Relaxed structures: Ni3Cu on amorphous Al2O3

The learned potential PET-MAD made the oxide and the electrode by melting and quenching. DFT then relaxed the atoms toward forces of 0.1 eV/Å.

A periodic stack of oxide and electrode (Al58Cu27Ni82O87), relaxed in r2SCAN:
254
Lattice="10.5 0 0 0 10.5 0 0 0 27.0622" pbc="T T T"
O 8.035 3.205 0.025
O 9.005 5.783 0.053
O 8.41 0.436 0.263
Al 4.954 5.24 0.349
O 5.354 3.443 0.603
O 6.006 6.597 0.615
Al 7.802 7.026 0.625
O 3.289 5.511 0.918
O 4.737 0.727 1
Al 2.258 7.588 1.142
O 3.902 8.549 1.059
O 0.73 6.488 1.204
Al 3.054 10.204 1.226
Al 0.939 2.198 1.288
Al 6.963 3.344 1.444
O 1.635 3.769 1.384
O 7.197 8.564 1.505
Al 5.48 8.073 1.838
Al 8.6 0.861 1.939
O 2.368 1.275 1.919
O 1.597 9.211 1.881
O 7.076 1.734 2.251
O 8.529 6.758 2.336
O 10.089 1.803 2.363
Al 2.25 5.132 2.417
Al 5.618 0.755 2.548
O 6.878 4.612 2.564
Al 10.228 6.349 2.655
O 2.629 6.872 2.816
Al 8.323 8.496 2.954
O 5.509 9.583 3.075
O 8.725 10.152 3.092
Al 3.057 2.332 3.217
O 5.324 6.988 3.331
O 3.406 4.079 3.37
O 0.719 5.167 3.545
Al 1.031 9.047 3.595
O 4.635 1.675 3.679
O 10.16 7.842 3.726
Al 6.693 5.803 3.809
Al 0.069 1.483 4.056
Al 3.637 7.353 4.233
O 1.719 2.09 4.327
O 2.511 8.765 4.483
O 7.586 8.196 4.576
O 0.324 10.335 4.616
Al 6.06 9.128 4.739
Al 4.104 4.54 4.986
O 9.332 2.214 5.074
O 8.09 5.739 5.077
O 5.757 5.032 5.165
O 2.981 5.893 5.239
O 6.364 0.286 5.343
Al 1.258 5.252 5.253
Al 9.09 7.267 5.36
Al 5.044 1.663 5.499
O 4.636 8.416 5.525
Al 7.819 1.326 5.709
O 6.647 2.659 5.811
O 3.866 3.064 5.872
O 0.188 6.424 5.94
O 3.526 0.681 5.989
Al 3.165 9.457 6.022
Al 2.298 2.155 6.093
Al 7.228 4.388 6.112
O 1.135 3.758 6.189
Al 10.419 10.201 6.412
O 9.633 8.505 6.577
Al 10.128 2.855 6.663
O 0.786 1.362 6.819
O 1.508 9.206 6.798
O 8.835 0.502 6.852
O 8.716 3.898 7.091
Al 0.659 7.584 7.195
Ni 3.821 8.197 8.2
Cu 5.825 9.693 8.183
Ni 5.569 6.558 8.298
Cu 8.099 0.133 8.654
Ni 1.485 1.317 8.744
Ni 7.622 3.419 8.76
Ni 5.264 4.2 8.797
Ni 9.607 5.063 8.782
Cu 9.8 8.739 8.848
Ni 1.657 9.383 8.793
Cu 1.599 4.114 8.868
Ni 3.529 2.439 8.954
Ni 3.312 5.975 8.973
Cu 7.468 8.033 8.983
Cu 5.833 1.652 9.186
Cu 3.893 0.001 9.318
Ni 1.087 6.729 9.327
Cu 10.091 2.739 9.461
Ni 7.307 5.618 9.644
Ni 5.274 8.259 10.06
Ni 10.298 0.381 10.2
Ni 9.367 6.852 10.302
Ni 2.995 8.29 10.344
Ni 7.963 1.759 10.464
Ni 3.462 4.08 10.529
Ni 5.108 5.881 10.505
Ni 6.498 10.208 10.502
Ni 8.636 9.312 10.761
Ni 2.078 0.027 10.913
Ni 1.688 2.462 10.892
Ni 6.099 3.454 10.905
Ni 8.605 4.075 10.894
Cu 0.46 4.799 10.91
Ni 0.63 8.518 10.91
Cu 3.991 1.703 11.232
Cu 7.141 7.466 11.331
Cu 2.675 6.223 11.374
Ni 9.987 2.154 11.786
Ni 4.383 9.805 11.767
Ni 6.14 1.355 12.184
Ni 8.396 0.455 12.34
Ni 6.703 5.278 12.263
Ni 8.915 5.874 12.345
Ni 4.779 7.451 12.297
Ni 4.376 4.821 12.517
Ni 9.437 8.094 12.503
Ni 0.24 10.302 12.536
Ni 2.408 8.513 12.609
Ni 0.73 6.515 12.701
Ni 7.94 2.9 12.808
Cu 2.056 4.282 12.775
Ni 6.587 9.409 12.832
Ni 2.595 0.27 13.231
Ni 10.119 4.086 13.189
Ni 1.199 2.095 13.342
Ni 3.603 2.454 13.526
Ni 5.848 3.391 13.624
Ni 7.413 7.372 13.701
Ni 3.013 6.621 13.879
Cu 4.812 0.295 13.979
Ni 9.001 9.557 14.147
Ni 9.488 1.644 14.169
Ni 5.514 6.054 14.182
Ni 0.655 8.361 14.241
Ni 7.144 0.777 14.319
Ni 7.972 4.853 14.298
Ni 9.574 6.61 14.549
Ni 5.031 8.308 14.54
Ni 3.737 4.463 14.776
Ni 1.13 5.347 14.793
Cu 0.75 0.176 14.866
Ni 2.858 9.092 14.998
Ni 7.655 2.741 15.389
Cu 1.839 3.122 15.447
Ni 7.074 9.136 15.45
Ni 5.14 2.237 15.547
Ni 9.916 3.632 15.451
Cu 2.937 1.009 15.682
Ni 6.15 4.54 15.742
Ni 7.484 6.67 15.922
Ni 1.688 7.266 16.049
Ni 9.008 0.218 16.122
Ni 4.037 6.477 16.053
Ni 9.479 8.306 16.274
Ni 4.817 10.09 16.253
Ni 6.795 0.821 16.7
Ni 10.279 5.954 16.681
Cu 0.677 1.455 16.902
Ni 8.332 4.598 16.882
Ni 2.189 5.107 16.918
Cu 1.065 9.469 16.915
Ni 4.333 4.165 17.035
Ni 5.723 7.854 17.008
Ni 8.894 2.219 17.357
Cu 3.384 8.42 17.394
Cu 0.32 3.746 17.628
Cu 6.624 3.12 17.692
Cu 2.622 2.743 17.815
Ni 6.241 5.605 17.826
Ni 7.694 9.225 17.773
Ni 4.823 1.618 17.866
Cu 2.921 0.224 18.026
Cu 8.352 6.862 18.093
Ni 9.69 0.031 18.31
Cu 4.064 6.21 18.446
Ni 5.479 9.829 18.405
Cu 7.301 0.963 18.954
Ni 4.723 3.681 19.128
Ni 6.179 7.606 19.266
O 9.577 6.178 19.468
O 0.013 0.536 20.027
O 2.902 0.488 20.104
Al 10.392 7.399 20.425
O 1.406 8.373 20.462
Al 1.418 10.144 20.501
O 7.945 1.84 20.611
Al 9.203 4.876 20.555
Al 3.703 1.929 20.726
O 10.321 3.479 20.793
Al 9.656 1.772 20.862
O 7.534 4.538 20.944
O 5.144 3.12 20.998
O 1.024 6.06 21.203
O 9.264 8.403 21.246
Al 6.864 2.974 21.336
O 6.45 7.422 21.258
O 2.742 3.378 21.37
Al 1.271 4.291 21.513
Al 2.285 7.312 21.727
O 3.548 6.004 21.913
O 3.76 8.437 21.901
Al 4.226 4.359 22.001
Al 7.736 8.574 22.006
O 9.189 5.755 22.168
Al 7.396 5.981 22.172
O 1.659 10.409 22.282
O 4.208 1.064 22.411
Al 4.942 7.112 22.371
O 9.638 1.241 22.617
O 5.798 5.323 22.618
Al 3.389 10.006 22.588
O 7.18 10.07 22.572
O 6.781 2.283 23.032
Al 7.954 0.92 23.246
O 0.901 4.549 23.207
Al 0.05 6.161 23.273
Al 0.589 0.662 23.443
O 7.616 7.407 23.383
O 1.326 7.515 23.357
Al 5.088 2.039 23.63
O 4.428 3.656 23.652
O 5.095 7.042 24.207
O 1.284 2.054 24.324
O 3.342 9.428 24.278
Al 5.238 5.181 24.446
Al 0.547 3.665 24.656
Al 1.74 8.59 24.791
O 9.847 6 24.865
Al 6.737 7.464 24.923
O 0.81 10.137 24.865
O 8.245 0.667 24.978
O 9.355 3.303 25.038
O 6.903 5.428 25.206
O 4.957 1.291 25.264
Al 4.41 10.042 25.544
O 5.992 9.297 25.61
Al 1.674 1.108 25.826
Al 8.487 4.751 25.762
O 4.196 4.901 25.854
O 1.17 4.694 25.973
O 8.014 8.057 26.129
Al 7.651 9.825 26.138
Al 8.952 1.884 26.212
O 1.562 7.611 26.27
O 2.867 2.513 26.487
Al 0.24 6.234 26.464
O 2.878 10.432 26.513
O 0.267 1.678 26.8
Al 2.622 4.269 26.811
Al 4.526 2.058 26.867

A periodic stack of oxide and electrode (Al58Cu27Ni82O87), relaxed in r2SCAN:
254
Lattice="10.5 0 0 0 10.5 0 0 0 26.5671" pbc="T T T"
O 10.208 9.588 0.036
O 7.685 8.007 0.111
Al 10.195 3.019 0.358
O 2.076 5.627 0.488
O 7.16 5.276 0.551
Al 0.419 5.983 0.643
O 4.329 4.165 1.042
O 4.535 1.298 1.085
O 9.367 1.526 1.07
O 1.506 2.762 1.06
O 6.765 2.813 1.215
O 10.103 4.546 1.343
O 2.646 9.152 1.292
Al 5.09 9.999 1.389
O 6.883 10.323 1.362
Al 7.668 1.379 1.603
Al 10.183 10.49 1.551
Al 3.036 5.104 1.828
Al 7.416 8.614 1.794
Al 5.116 2.767 1.867
O 0.39 7.289 1.927
O 5.669 8.201 1.899
O 1.108 0.584 2.287
Al 7.24 5.45 2.321
Al 2.017 7.888 2.343
O 3.292 6.722 2.604
O 8.032 7.059 2.596
O 9.04 9.433 2.612
Al 1.668 2.415 2.775
Al 2.63 10.377 2.899
O 8.082 4.122 3.112
Al 9.817 4.202 3.093
O 4.395 10.062 3.062
O 2.471 4.165 3.236
O 5.72 5.577 3.196
Al 4.93 7.163 3.153
O 7.898 1.442 3.336
Al 9.642 7.339 3.262
O 5.576 2.903 3.559
O 2.817 1.475 3.732
O 0.209 2.816 3.684
O 1.804 8.979 3.743
O 10.016 5.701 3.878
Al 8.41 10.444 4.119
Al 7.418 2.924 4.293
Al 5.145 4.288 4.626
Al 5.207 9.767 4.634
O 5.022 7.998 4.708
O 6.921 9.865 4.675
O 10.033 0.142 4.86
O 10.078 7.851 4.936
Al 2.59 4.68 5.029
Al 0.648 9.241 5.116
O 4.08 5.669 5.151
Al 10.422 1.879 5.264
O 8.83 2.596 5.385
Al 3.133 1.667 5.479
O 3.736 3.339 5.536
O 6.651 4.067 5.502
Al 10.235 6.089 5.614
O 4.015 0.079 5.753
O 1.291 5.403 5.825
O 1.48 1.893 6.079
Al 4.849 6.938 6.144
O 1.59 9.35 6.524
O 8.94 5.538 6.623
Al 7.294 4.922 6.974
O 6.177 6.279 7.029
Al 3.236 9.571 7.144
Ni 8.522 2.493 7.199
O 3.866 7.894 7.204
Cu 3.914 4.228 7.702
Ni 6.291 2.235 7.784
Ni 1.689 2.028 8.144
Ni 9.555 4.639 8.308
Ni 0.869 9.632 8.313
Ni 9.943 1.169 8.432
Ni 5.283 0.157 8.471
Ni 7.734 0.523 8.472
Ni 3.213 6.563 8.681
Cu 1.605 4.577 8.85
Ni 0.808 7.065 8.831
Ni 4.165 2.23 8.88
Cu 5.78 6.306 9.147
Ni 4.609 8.512 9.058
Ni 3.018 0.257 9.21
Ni 8.178 2.931 9.363
Ni 5.93 3.844 9.351
Cu 8.643 7.32 9.557
Ni 9.418 9.627 9.614
Ni 0.065 2.968 9.919
Cu 6.864 9.246 9.904
Ni 3.69 4.583 10.008
Cu 2.372 8.635 9.996
Ni 0.856 0.617 10.149
Cu 6.269 1.443 10.1
Cu 7.871 5.104 10.237
Ni 2.396 2.41 10.443
Ni 10.371 5.464 10.359
Ni 8.874 1.123 10.649
Ni 2.134 6.305 10.768
Ni 0.1 7.957 10.851
Ni 4.681 10.02 10.852
Ni 6.798 7.119 11.248
Cu 4.648 2.728 11.3
Ni 5.595 5.093 11.316
Cu 4.276 7.409 11.299
Ni 7.121 3.001 11.652
Ni 1.389 4.137 11.684
Ni 2.581 0.258 11.783
Ni 8.424 8.921 11.76
Ni 9.422 3.74 11.907
Ni 9.023 6.564 11.927
Ni 7.004 0.411 12.023
Ni 10.476 10.126 12.026
Ni 0.765 1.877 12.238
Ni 1.83 8.483 12.274
Ni 3.597 4.972 12.361
Ni 6.058 8.903 12.488
Ni 0.757 6.289 12.602
Ni 7.349 5.242 12.714
Ni 4.676 0.833 12.928
Ni 8.944 1.441 12.92
Ni 2.952 2.729 13.024
Ni 3.848 9.145 13.298
Ni 5.486 3.52 13.449
Ni 5.387 6.676 13.425
Ni 2.943 6.869 13.546
Cu 10.086 8.232 13.465
Ni 7.916 3.343 13.842
Cu 7.73 7.473 13.782
Ni 9.553 5.233 13.905
Ni 1.864 4.723 13.982
Ni 2.352 0.745 14.093
Ni 6.611 1.396 14.063
Ni 8.211 9.918 14.128
Ni 10.49 2.977 14.153
Ni 0.03 0.317 14.314
Ni 1.8 8.977 14.549
Ni 4.176 5.024 14.741
Ni 5.774 9.566 14.669
Ni 4.351 1.881 15.035
Ni 6.76 5.19 14.959
Cu 0.906 6.761 15.033
Ni 8.771 1.631 15.272
Ni 2.155 2.858 15.368
Ni 4.025 7.693 15.452
Cu 6.375 7.37 15.747
Ni 3.666 10.108 15.725
Ni 8.825 3.909 15.83
Cu 8.953 6.538 15.844
Cu 10.114 8.776 15.764
Ni 6.368 3.03 15.897
Ni 0.528 4.575 15.873
Ni 7.033 0.421 16.142
Cu 1.248 0.003 16.412
Ni 2.798 5.765 16.569
Ni 4.058 3.541 16.693
Cu 0.141 2.259 16.796
Cu 1.97 8.175 16.83
Ni 7.96 8.784 16.85
Ni 5.174 5.556 16.902
Ni 5.501 9.264 17.048
Ni 9.286 0.232 17.087
Cu 2.717 1.606 17.339
Cu 7.486 5.082 17.347
Cu 5.143 1.245 17.401
Ni 8.023 2.362 17.515
Ni 0.698 6.232 17.515
Ni 1.799 3.875 17.7
Ni 9.744 4.389 17.891
Ni 4.027 7.454 17.913
Cu 6.499 7.261 18.124
Cu 10.36 8.744 18.121
Cu 3.279 9.908 18.121
Ni 5.918 3.519 18.248
Cu 8.961 6.772 18.22
Ni 7.15 10.48 18.351
Cu 0.79 0.534 18.663
Al 2.761 5.695 19.227
O 2.788 3.926 19.453
O 3.978 8.619 19.579
Al 8.385 4.035 19.776
O 6.597 4.24 20.006
O 6.569 7.11 20.128
O 9.497 7.904 20.105
O 6.996 9.886 20.232
Al 5.172 9.813 20.29
O 8.282 2.327 20.444
O 0.3 2.985 20.438
O 1.727 6.695 20.352
Al 7.814 8.283 20.41
O 0.373 0.35 20.585
Al 5.823 5.642 20.633
Al 2.015 3.011 20.69
O 4.073 5.898 20.852
Al 0.036 6.746 20.93
O 9.539 5.203 21.008
O 5.366 1.026 21.145
Al 9.783 1.605 21.122
Al 3.337 7.754 21.09
Al 7.153 1.222 21.25
O 2.624 1.53 21.619
O 2.175 8.972 21.662
Al 1.548 0.068 21.803
O 4.802 9.005 21.843
O 8.595 0.376 21.986
Al 0.032 4.062 21.991
O 1.829 4.256 22.035
O 7.796 8.069 22.231
Al 4.236 1.71 22.346
O 6.275 5.476 22.433
O 4.447 3.48 22.517
Al 3.282 5.104 22.529
O 10.152 2.435 22.675
O 3.026 6.977 22.816
O 0.19 7.138 22.824
O 6.998 2.376 22.935
Al 8.406 9.501 23.027
Al 6.039 3.862 23.2
Al 6.763 6.997 23.163
Al 1.645 8.239 23.22
Al 5.26 9.564 23.438
O 0.964 10.034 23.433
O 9.896 4.639 23.635
O 4.461 0.658 23.81
O 6.912 10.116 23.784
O 5.43 7.844 24.008
Al 9.654 6.278 24.077
Al 7.462 1.232 24.256
Al 9.771 2.938 24.31
O 3.509 5.202 24.329
O 9.375 8.989 24.377
O 7.833 6.533 24.502
Al 3.885 6.968 24.558
O 9.199 1.127 24.658
O 2.575 8.247 24.904
Al 0.049 10.443 24.915
O 5.987 4.178 24.965
O 0.653 2.867 25.38
O 3.682 2.677 25.526
O 6.482 1.729 25.584
Al 4.782 1.217 25.685
Al 4.331 4.505 25.746
O 1.768 0.443 25.762
O 8.778 3.433 25.77
O 10.152 6.73 25.781
Al 9.238 8.267 25.946
O 4.921 6.367 25.979
Al 6.703 6.602 26.035
Al 2.091 2.181 26.064
Al 2.788 9.52 26.132
O 4.526 9.928 26.139
Al 7.113 3.593 26.235

A periodic stack of oxide and electrode (Al58Cu27Ni82O87), relaxed in r2SCAN:
254
Lattice="10.5 0 0 0 10.5 0 0 0 27.0789" pbc="T T T"
Al 3.132 6.356 0.337
Al 0.649 0.977 0.442
O 6.536 3.786 0.37
O 9.282 4.91 0.445
O 4.373 1.766 0.627
O 6.538 6.278 0.587
Al 6.161 2.104 0.654
O 3.829 4.601 0.657
Al 3.88 0.043 0.866
Al 3.144 3.019 0.878
O 2.044 10.348 0.9
O 1.392 6.433 1.074
Al 7.621 4.997 1.189
Al 5.981 7.934 1.226
Al 1.422 8.388 1.176
O 10.103 8.624 1.339
Al 10.416 5.669 1.597
O 4.309 7.173 1.589
O 5.263 9.824 1.734
O 10.457 1.598 1.933
O 6.504 1.747 2.346
O 9.102 6.548 2.427
O 2.642 2.853 2.58
O 8.406 10.137 2.607
O 0.52 4.502 2.74
O 6.918 8.052 2.699
O 2.188 8.351 2.823
Al 8.781 8.355 2.838
Al 6.625 10.477 2.815
Al 0.877 2.791 2.922
O 7.59 4.461 2.857
Al 3.557 7.151 3.204
Al 9.581 0.811 3.435
O 2.944 5.554 3.644
Al 6.922 3.018 3.715
Al 8.294 5.832 3.927
Al 3.355 3.835 3.963
O 8.252 1.825 4.161
O 0.402 1.834 4.288
O 5.034 3.25 4.299
Al 1.349 8.804 4.309
Al 1.051 5.37 4.367
O 10.395 9.816 4.35
Al 6.427 8.011 4.502
O 6.332 9.925 4.453
O 8.514 7.742 4.551
O 4.54 7.797 4.559
O 6.633 6.171 4.715
O 9.741 5.232 4.774
O 1.138 7.132 4.916
O 1.815 3.833 5.024
O 7.44 3.73 5.447
O 2.476 9.523 5.441
Al 0.942 2.432 5.866
Al 8.209 2.117 5.971
Al 3.783 8.44 6.045
O 3.375 1.974 6.08
Al 4.963 2.751 6.102
Al 6.634 5.143 6.161
Al 10.125 10.145 6.224
Al 6.515 10.307 6.209
O 8.507 0.322 6.303
O 9.794 2.99 6.438
Al 8.484 7.643 6.371
O 6.899 8.47 6.385
O 6.356 1.63 6.462
Al 9.513 4.752 6.479
O 0.993 0.767 6.647
O 4.65 9.911 6.608
Al 2.93 0.383 6.656
O 10.087 8.403 6.74
O 5.191 4.38 6.802
O 8.168 5.923 6.822
Al 0.999 7.213 6.775
O 0.477 5.569 7.001
O 2.732 7.447 7.083
Ni 6.532 8.462 8.332
Ni 6.844 2.171 8.63
Ni 1.516 0.316 8.701
Ni 4.935 4.946 8.675
Ni 2.788 6.122 8.668
Cu 4.362 9.856 8.684
Ni 0.69 4.942 8.803
Ni 2.283 8.466 9.117
Ni 4.603 7.369 9.229
Ni 3.33 1.769 9.286
Ni 9.694 1.085 9.374
Ni 1.032 2.606 9.414
Ni 9.153 3.387 9.385
Cu 7.62 10.365 9.429
Ni 6.663 6.506 9.61
Ni 10.32 9.308 9.639
Ni 2.857 4.13 9.935
Cu 8.989 5.731 9.904
Ni 6.996 4.273 9.997
Ni 0.403 7.065 9.96
Ni 8.268 8.12 10.056
Ni 5.504 0.762 10.294
Cu 5.018 3.106 10.298
Ni 5.962 8.872 10.534
Ni 3.171 10.399 10.611
Ni 7.682 1.995 10.723
Ni 0.851 0.458 11.002
Ni 0.472 4.37 10.951
Ni 4.889 5.63 10.995
Cu 2.283 6.169 11.035
Ni 3.734 8.053 11.231
Ni 1.547 8.737 11.318
Ni 10.018 2.327 11.406
Ni 9.06 0.057 11.502
Cu 2.078 2.483 11.57
Ni 8.523 4.125 11.772
Ni 7.571 6.367 11.845
Ni 9.785 8.194 11.803
Ni 4.346 1.651 12.181
Ni 9.985 5.955 12.288
Ni 7.569 8.799 12.333
Ni 6.715 0.573 12.401
Ni 6.318 3.138 12.377
Ni 3.934 3.988 12.415
Ni 4.726 9.845 12.363
Ni 5.572 7.542 12.51
Ni 2.463 0.295 12.814
Cu 1.753 4.775 12.965
Ni 8.369 2.166 13.147
Ni 3.62 6.296 13.069
Ni 1.339 7.231 13.112
Ni 0.225 1.3 13.377
Ni 5.872 5.254 13.379
Cu 0.543 9.516 13.369
Ni 10.231 3.669 13.513
Ni 3.13 8.658 13.714
Ni 8.611 10.399 13.798
Ni 2.477 2.452 13.879
Ni 8.36 5.143 13.929
Ni 4.842 2.752 14.245
Ni 7.223 7.163 14.156
Cu 9.358 8.079 14.27
Cu 6.14 9.328 14.267
Cu 4.235 0.456 14.592
Ni 0.036 5.977 14.562
Ni 6.618 1.149 14.737
Ni 7.001 3.464 14.8
Ni 4.9 7.258 14.784
Ni 4.175 4.808 15.064
Ni 1.969 0.214 15.202
Ni 2.612 6.602 15.244
Cu 1.637 4.376 15.283
Ni 0.618 2.272 15.424
Ni 1.073 8.287 15.399
Cu 8.787 1.843 15.534
Ni 10.237 10.352 15.557
Ni 6.383 5.583 15.756
Ni 9.653 4.135 15.872
Ni 7.913 9.951 15.96
Ni 2.969 2.544 16.135
Ni 8.612 6.298 16.092
Ni 3.494 8.858 16.053
Ni 6.719 7.956 16.363
Ni 5.595 10.183 16.485
Cu 5.372 2.326 16.575
Ni 9.452 8.371 16.728
Ni 0.61 6.133 16.792
Cu 7.555 3.88 17.135
Cu 4.65 6.789 17.112
Ni 3.44 0.464 17.185
Cu 2.972 4.98 17.223
Cu 1.133 1.22 17.408
Ni 7.329 1.292 17.419
Ni 1.141 9.402 17.392
Cu 1.022 3.632 17.563
Ni 2.369 7.437 17.603
Cu 5.254 4.519 17.657
Ni 9.396 0.106 17.79
Cu 9.394 2.512 17.879
Cu 7.08 6.253 18.077
Cu 9.443 5.112 18.154
Ni 4.471 8.99 18.23
Cu 7.157 9.452 18.272
Cu 3.745 2.684 18.384
Ni 5.378 0.745 18.584
Cu 10.492 7.509 18.682
Ni 6.341 2.844 19.036
Cu 1.409 5.578 18.973
Al 0.13 0.911 19.712
Ni 7.824 0.902 19.756
O 0.893 2.45 19.907
O 3.867 8.671 20.044
O 6.925 6.983 20.384
O 0.94 9.967 20.446
O 9.771 7.869 20.599
Al 5.31 7.881 20.691
O 6.294 3.64 20.798
Al 2.456 9.238 20.876
O 1.587 5.154 21.033
O 9.406 0.706 21.106
Al 6.258 5.373 21.054
O 4.624 6.095 21.051
Al 0.593 6.677 21.052
Al 0.99 3.383 21.342
Al 9.893 9.492 21.466
Al 3.396 4.919 21.744
Al 8.339 7.142 21.661
O 1.909 7.735 21.715
O 7.108 1.119 21.816
O 5.683 9.13 21.933
O 2.668 3.249 21.951
Al 6.061 2.568 22.272
O 9.902 6.188 22.335
O 8.358 8.815 22.334
O 2.914 10.231 22.328
O 10.164 3.016 22.421
Al 8.757 1.927 22.53
O 7.245 5.853 22.497
Al 7.228 10.076 22.828
O 4.817 3.967 22.867
O 4.771 1.383 23.04
O 0.24 9.686 23.054
Al 4.605 9.985 23.057
Al 3.53 2.595 23.339
O 7.485 3.131 23.265
O 3.184 5.791 23.305
Al 2.532 7.372 23.318
Al 1.633 0.178 23.473
O 8.52 0.685 23.918
Al 7.369 4.769 23.88
O 1.934 1.789 24.03
Al 10.413 5.768 23.96
O 3.684 8.526 24.027
O 1.011 7.183 24.239
O 6.101 9.911 24.24
Al 4.323 5.003 24.429
Al 0.207 8.747 24.572
O 8.852 5.283 24.717
O 3.393 3.539 24.929
O 6.029 4.89 25.036
O 0.712 4.54 25.105
O 1.612 9.813 25.075
Al 1.718 3.073 25.255
Al 8.606 1.2 25.597
O 9.449 8.271 25.587
Al 3.099 9.012 25.609
O 9.495 2.609 25.867
Al 9.618 4.271 25.928
O 4.122 6.13 25.913
Al 6.172 10.014 25.969
O 4.415 9.931 26.336
O 6.946 1.085 26.445
O 9.697 0.21 26.694
Al 5.452 5.139 26.757
O 2.529 8.026 26.886
O 1.696 2.442 26.956
Al 9.007 9.069 27.029
O 7.132 8.925 27.062
